Relaxed structures from a DFT study of an O vacancy near the interface of SiO2 on 4H-SiC(1-100)

They can include metastable forms and reference structures, such as a clean host or a free molecule. Learned potentials proposed many of the starting structures, and made any amorphous part.

A periodic cell (C160H8O137Si224), relaxed in HSE06:
529
Lattice="12.3112 10.0772 0 -12.3112 10.0772 0 -0.1149 0.7693 25.09" pbc="T T T"
C 4.665 7.166 0.095
Si -4.679 5.166 0.198
Si 4.554 5.259 0.174
C -4.539 7.069 0.224
C 7.775 7.06 0.222
C -7.69 7.189 0.168
C 1.526 7.183 0.227
H -9.258 10.025 0.19
H 3.073 10.026 0.165
Si -4.665 15.227 0.235
Si 4.537 15.352 0.179
Si 1.502 5.294 0.319
Si 1.491 15.37 0.33
C 1.506 17.259 0.252
Si -1.548 5.144 0.356
C -1.553 7.036 0.362
Si -1.554 15.218 0.37
C -1.564 17.108 0.381
Si 3.043 2.779 1.128
C -3.145 4.54 1.136
Si -9.239 7.758 1.143
Si -6.133 7.765 1.074
Si 3.104 7.755 1.093
Si 6.18 7.753 1.057
Si 6.11 12.754 1.134
Si 3.042 12.859 1.125
C -6.222 14.639 1.076
C 6.084 14.643 1.055
Si -3.108 2.696 1.239
Si 0.003 2.651 1.173
C 0.007 4.538 1.179
C 3.055 4.672 1.186
Si -3.078 7.751 1.211
Si -0.004 7.756 1.171
Si 9.229 7.752 1.216
C -9.251 9.626 1.213
C -6.125 9.648 1.178
C -3.097 9.647 1.194
C -0.05 9.633 1.197
C 3.075 9.623 1.186
C 6.186 9.64 1.154
C 9.216 9.649 1.195
Si 0.003 12.719 1.168
Si -6.197 12.757 1.157
Si -3.106 12.764 1.246
C -3.139 14.609 1.162
C 0.001 14.608 1.185
C 3.047 14.752 1.192
Si -0.019 17.836 1.186
C -0.057 19.715 1.21
C 1.546 2.085 2.041
Si -7.702 10.275 2.035
Si 1.527 10.262 2.039
Si 4.615 10.273 2.018
C -7.747 12.172 2.013
C 1.549 12.157 2.035
C 4.567 12.172 2.003
C -1.55 2.08 2.082
Si -10.794 10.269 2.056
Si -4.626 10.259 2.102
Si -1.564 10.256 2.102
Si 7.68 10.26 2.091
Si 10.743 10.262 2.11
C -1.546 12.15 2.083
C -4.659 12.154 2.081
C 7.647 12.156 2.068
Si -6.191 5.209 2.878
Si -3.118 5.209 2.92
Si -0.014 5.2 2.95
Si 3.062 5.248 2.947
Si 6.119 5.21 2.888
C -6.152 7.109 2.866
C -0.009 7.099 2.934
C 3.079 7.136 2.898
C 6.157 7.109 2.859
Si -3.117 15.283 2.936
C -0.018 17.175 2.946
C 3.065 17.211 2.928
C -3.089 7.104 2.958
Si -0.018 15.274 2.956
Si 3.057 15.324 2.955
C -3.096 17.18 2.962
Si -1.556 2.702 3.84
Si 1.527 2.705 3.821
C -4.656 4.589 3.802
C -1.57 4.589 3.818
C 1.526 4.595 3.842
C 4.595 4.595 3.813
Si -7.697 7.747 3.792
Si -4.635 7.73 3.818
Si -1.546 7.727 3.836
Si 1.533 7.742 3.81
Si 4.616 7.748 3.781
Si 7.671 7.731 3.817
C -10.799 9.631 3.831
C -7.703 9.636 3.814
C 1.519 9.63 3.818
C 4.611 9.637 3.802
C 7.679 9.619 3.848
Si -7.73 12.782 3.804
Si -4.646 12.778 3.838
Si -1.554 12.775 3.841
Si 1.528 12.778 3.817
Si 4.584 12.781 3.796
Si 7.663 12.778 3.829
C -4.657 14.666 3.813
C -1.57 14.663 3.828
C 1.523 14.669 3.845
C 4.596 14.672 3.808
Si -1.553 17.806 3.844
Si 1.522 17.82 3.829
C -4.628 9.617 3.855
C -1.558 9.616 3.857
C 10.749 9.618 3.862
Si -0.019 0.182 4.728
C -0.017 2.079 4.713
Si -9.252 10.258 4.705
Si -6.175 10.26 4.713
Si -3.092 10.254 4.736
Si -0.014 10.257 4.72
Si 3.063 10.257 4.696
Si 6.135 10.26 4.707
Si 9.214 10.256 4.735
C -9.256 12.153 4.704
C -6.188 12.153 4.694
C -3.097 12.152 4.721
C -0.014 12.154 4.712
C 3.058 12.153 4.698
C 6.123 12.154 4.689
C 9.211 12.153 4.716
Si -4.644 5.222 5.585
Si -1.565 5.223 5.596
Si 1.515 5.224 5.615
Si 4.595 5.224 5.586
C -7.707 7.119 5.577
C -4.635 7.113 5.593
C -1.554 7.112 5.608
C 1.523 7.118 5.599
C 4.605 7.121 5.571
C 7.673 7.115 5.593
Si -4.646 15.3 5.592
Si -1.566 15.299 5.603
Si 1.513 15.3 5.618
Si 4.596 15.3 5.584
C -1.558 17.189 5.614
C 1.517 17.194 5.611
Si -0.028 2.705 6.484
C -3.099 4.592 6.479
C -0.035 4.594 6.496
C 3.058 4.593 6.496
Si -6.171 7.741 6.474
Si -3.095 7.74 6.488
Si -0.02 7.739 6.497
Si 3.066 7.739 6.479
Si 6.138 7.742 6.473
C -9.258 9.628 6.482
C -6.173 9.629 6.483
C -3.088 9.628 6.504
C -0.02 9.627 6.494
C 3.055 9.628 6.475
C 6.138 9.63 6.478
C 9.219 9.629 6.504
Si -9.262 12.78 6.472
Si -6.181 12.778 6.46
Si -3.094 12.78 6.492
Si -0.026 12.781 6.483
Si 3.05 12.779 6.468
Si 6.131 12.778 6.456
Si 9.216 12.78 6.489
C -6.186 14.666 6.467
C -3.1 14.669 6.484
C -0.035 14.67 6.5
C 3.059 14.67 6.494
C 6.127 14.666 6.463
Si -3.099 17.818 6.492
Si -0.025 17.817 6.506
Si 3.064 17.816 6.484
C -0.024 19.705 6.501
C -7.717 12.152 7.326
C 4.595 12.152 7.322
C 7.67 12.155 7.349
C -1.555 2.086 7.394
C 1.502 2.077 7.357
Si -10.799 10.26 7.377
Si -7.716 10.257 7.355
Si -4.632 10.261 7.369
Si -1.551 10.263 7.393
Si 1.515 10.26 7.372
Si 4.595 10.257 7.351
Si 7.677 10.261 7.369
Si 10.756 10.264 7.396
C -4.641 12.154 7.351
C -1.553 12.162 7.394
C 1.505 12.154 7.354
C -6.164 7.115 8.243
C 6.146 7.115 8.244
Si -6.187 15.3 8.233
Si 6.126 15.3 8.23
Si -3.098 5.227 8.258
Si -0.046 5.224 8.278
Si 3.056 5.221 8.281
C -3.096 7.119 8.264
C -0.033 7.117 8.283
C 3.065 7.116 8.267
Si -3.099 15.304 8.262
Si -0.047 15.301 8.281
Si 3.057 15.298 8.28
C -3.099 17.197 8.268
C -0.036 17.194 8.29
C 3.064 17.192 8.27
Si 1.489 2.696 9.124
C -4.651 4.594 9.09
C 1.491 4.586 9.147
Si -7.687 7.73 9.14
Si -4.632 7.747 9.146
Si 1.517 7.741 9.149
Si 4.624 7.73 9.141
C -7.713 9.614 9.12
C -4.626 9.632 9.14
C 4.599 9.614 9.116
C 7.683 9.632 9.14
Si -7.715 12.781 9.076
Si -4.644 12.784 9.117
Si 1.491 12.773 9.122
Si 4.596 12.781 9.074
Si 7.667 12.784 9.115
C -4.653 14.671 9.093
C 1.492 14.663 9.146
Si -1.556 2.712 9.181
C -1.581 4.604 9.207
C 4.61 4.593 9.165
Si -1.577 7.747 9.179
Si 7.677 7.747 9.151
C -10.808 9.628 9.156
C -1.549 9.636 9.172
C 1.505 9.628 9.151
C 10.759 9.636 9.174
Si -1.554 12.789 9.182
C -1.581 14.681 9.209
C 4.611 14.67 9.162
Si -1.58 17.824 9.185
Si 1.515 17.819 9.153
C -9.256 12.122 9.907
C 3.056 12.122 9.905
C 6.112 12.146 9.949
Si -9.249 10.226 10.008
Si 3.063 10.225 10.003
Si -6.179 10.264 9.986
Si -3.09 10.274 10.04
Si 6.131 10.264 9.985
Si 9.218 10.273 10.042
C -6.199 12.146 9.95
C -3.112 12.157 10.013
C 9.198 12.157 10.014
C -0.013 2.096 10.104
Si -0.018 10.269 10.082
C -0.01 12.173 10.102
Si -0.023 20.346 10.085
Si -4.662 5.235 10.835
Si -4.663 15.311 10.838
Si 1.48 5.235 10.914
C -7.646 7.113 10.925
C -4.63 7.134 10.929
C 1.518 7.126 10.927
C 4.665 7.113 10.929
C 7.679 7.134 10.936
Si 1.481 15.311 10.912
C 1.517 17.202 10.93
Si 4.647 5.22 10.975
Si -1.596 5.257 11.013
C -1.601 7.151 10.987
Si -1.595 15.333 11.015
Si 4.648 15.297 10.972
C -1.605 17.227 10.994
Si -9.276 12.777 11.603
Si 3.036 12.774 11.601
C 3.031 4.589 11.736
Si -6.243 12.753 11.701
Si 6.068 12.755 11.699
C 3.033 14.663 11.733
C -3.193 4.566 11.775
Si 3.109 7.696 11.77
Si -6.135 7.807 11.822
Si -0.031 7.762 11.802
Si 6.175 7.808 11.83
C -9.239 9.568 11.792
C 3.076 9.568 11.785
C -6.173 9.681 11.751
C -3.088 9.698 11.83
C 6.138 9.681 11.751
C 9.218 9.697 11.832
Si -3.101 12.763 11.783
Si 9.209 12.765 11.784
C -6.104 14.625 11.844
C -3.193 14.642 11.776
C 6.207 14.627 11.841
Si -0.033 17.838 11.807
Si 3.11 17.773 11.769
Si -0.014 2.752 11.918
C -0.05 4.649 11.924
Si -3.138 7.821 11.867
C -0.017 9.626 11.881
Si -0.011 12.827 11.917
C -0.047 14.724 11.921
Si -3.143 17.898 11.878
C -0.024 19.702 11.883
C 1.613 2.051 12.644
Si -7.719 10.282 12.643
Si 4.593 10.282 12.639
C 1.616 12.124 12.647
C -7.797 12.172 12.582
C -4.707 12.201 12.623
C 4.516 12.171 12.58
C 7.603 12.204 12.623
C -1.577 2.088 12.707
Si -10.747 10.222 12.687
Si 1.573 10.216 12.687
Si -4.662 10.336 12.657
Si 7.646 10.339 12.659
C -1.575 12.165 12.704
Si -1.549 10.294 12.787
Si 10.754 10.293 12.791
O -3.621 4.947 13.127
O -3.619 15.025 13.128
O 3.271 6.929 13.227
O 3.279 17 13.221
O -0.078 7.104 13.302
O -0.078 17.176 13.305
Si 2.978 5.338 13.44
O -5.927 7.511 13.45
Si 2.983 15.411 13.436
O 6.38 7.519 13.461
O -3.344 7.573 13.498
Si -5.159 14.524 13.504
Si 7.149 14.527 13.504
O -3.354 17.656 13.512
Si 0.072 5.511 13.612
Si 0.077 15.581 13.609
H -1.646 2.482 13.73
H -1.643 12.557 13.727
O 2.119 2.528 13.924
O 2.122 12.601 13.925
O -4.994 12.914 13.861
O 7.312 12.917 13.861
H -7.678 9.833 14.049
H 4.632 9.832 14.045
Si -8.554 12.861 14.113
Si 3.761 12.859 14.112
O 1.553 5.248 14.183
O -10.609 9.718 14.22
O -4.702 9.735 14.172
O 1.741 9.692 14.212
O 7.601 9.745 14.177
O 1.559 15.323 14.179
O 3.991 4.408 14.313
Si -4.658 8.109 14.323
Si 7.646 8.121 14.341
O 3.995 14.483 14.31
O -1.493 9.845 14.365
O 10.787 9.835 14.367
O -5.693 5.127 14.834
O -0.933 5.116 14.812
O -5.694 15.196 14.834
O -0.926 15.167 14.803
O -8.132 12.179 15.486
O 4.187 12.178 15.485
Si 1.759 9.014 15.677
Si 1.719 19.09 15.67
O 2.769 7.743 15.819
O 2.746 17.829 15.752
O -4.666 7.843 15.917
O 7.633 7.871 15.94
Si -1.14 9.439 15.899
Si -1.167 19.523 15.905
O 0.227 8.563 15.975
O 0.189 18.622 15.968
Si -0.987 4.71 16.377
O -7.261 6.436 16.432
O 5.079 6.436 16.438
Si -0.985 14.778 16.371
Si -6.216 15.253 16.358
Si 6.086 15.266 16.355
O -1.301 3.126 16.455
O -1.318 13.198 16.471
O -2.37 8.698 16.608
O 9.895 8.778 16.659
O -10.06 10.112 16.748
O 2.289 10.135 16.732
Si -8.353 7.544 16.823
O -0.833 10.723 16.809
O 11.519 10.736 16.777
Si 4.01 7.553 16.863
Si -8.131 12.937 16.916
Si 4.185 12.941 16.914
O 5.463 13.899 16.948
O -6.845 13.888 16.953
O 2.938 3.874 17.113
O 0.438 4.956 17.143
O -2.199 5.464 17.115
O -7.717 9.044 17.073
O 4.63 9.063 17.076
O 2.931 13.938 17.113
O 0.439 15.018 17.14
O -2.188 15.561 17.091
O -4.904 5.301 17.224
Si -3.824 8.374 17.236
O -4.886 15.361 17.215
Si 8.45 8.393 17.284
Si -0.631 2.065 17.472
Si -0.649 12.135 17.489
O 0.912 2.456 17.737
Si -8.745 10.167 17.706
Si 3.595 10.182 17.702
O 0.9 12.516 17.733
Si 1.515 3.954 17.852
O -8.151 11.662 17.92
O 4.187 11.675 17.925
Si 1.509 14.012 17.852
Si -3.546 5.547 18.008
O -4.558 9.661 17.957
Si -3.529 15.631 17.992
O 7.663 9.607 18.077
O 3.246 17.199 18.22
O 3.392 7.13 18.301
O -3.665 7.159 18.333
O -3.663 17.229 18.343
O -1.314 2.153 18.924
O -1.318 12.247 18.947
O -3.501 4.371 19.143
O -3.465 14.464 19.131
O -9.135 9.617 19.179
O 3.184 9.643 19.171
O 1.779 4.372 19.387
O 1.77 14.42 19.39
Si -4.354 10.242 19.494
Si -9.012 8.041 19.554
Si 3.283 8.084 19.608
Si 7.898 10.2 19.613
O -2.787 9.835 19.654
O 9.48 9.801 19.701
O -4.489 11.906 19.779
O 7.801 11.876 19.842
O -7.549 7.786 20.179
O 1.928 7.688 20.346
Si 8.494 13.342 20.323
Si -3.826 13.379 20.307
O -0.727 8.184 20.42
O -5.365 9.347 20.449
O 2.023 17.739 20.44
O -0.681 18.268 20.399
Si -1.076 2.193 20.524
O 4.625 7.888 20.467
O 6.881 9.371 20.646
Si -1.101 12.287 20.551
Si -1.721 9.425 20.789
Si 10.607 9.41 20.785
Si 1.171 4.365 20.883
Si 1.166 14.441 20.887
O 0.153 3.115 21.006
O 11.48 10.754 21.046
O 0.131 13.207 21.035
O -2.453 2.823 21.08
O 0.36 5.764 21.082
Si 0.537 7.377 21.075
Si -6.238 8.089 21.066
O -0.857 10.77 21.078
O -2.484 12.926 21.098
O 0.37 15.85 21.07
Si 0.572 17.459 21.082
O -5.403 6.705 21.237
Si 5.903 8.223 21.406
O 7.742 14.288 21.443
O -4.626 14.355 21.384
O 6.687 6.789 21.558
O 2.405 4.149 21.949
O -2.72 9.032 21.988
O 9.638 9.03 22.011
O 2.4 14.232 21.953
Si -4.54 5.676 22.164
Si -4.611 15.769 22.213
O -3.102 6.456 22.349
O -3.167 16.554 22.306
O -6.821 8.36 22.54
O 0.651 7.922 22.577
O 0.621 17.994 22.594
Si -2.971 7.91 23.086
O 3.004 8.948 23.087
O -9.363 8.971 23.136
Si -3.003 17.984 23.081
Si 4.604 8.854 23.447
Si 2.742 4.5 23.495
Si 2.734 14.591 23.497
Si 1.472 8.8 23.633
Si -7.827 8.937 23.635
O 5.103 10.419 23.648
O -5.008 5.491 23.719
O -11.519 10.311 23.709
O 0.819 10.31 23.699
Si 1.421 18.874 23.663
O 4.104 5.396 23.755
O -7.33 10.497 23.764
O -4.957 15.485 23.779
O 4.086 15.5 23.759
O 1.469 5.42 23.915
O -4.331 8.243 23.943
O 7.917 8.224 23.917
O -1.79 10.945 23.915
O -4.643 10.981 23.884
O 7.699 10.978 23.873
O 10.527 10.951 23.916
O 1.455 15.504 23.922
H -1.616 5.495 24.035
O -1.681 8.116 24.048
H -1.641 15.58 24.044
O -1.732 18.179 24.068
Si 6.214 11.17 24.546
Si -0.301 1.043 24.588
O 2.862 3.257 24.572
Si -0.294 11.11 24.572
Si -6.119 11.191 24.576
Si -3.216 11.281 24.621
Si 9.108 11.288 24.624
O 2.864 13.345 24.569
O 5.969 12.773 24.749
O -0.07 2.659 24.785
O -0.07 12.728 24.779
O -6.336 12.797 24.768
O -3.206 12.9 24.835
O 9.11 12.907 24.83
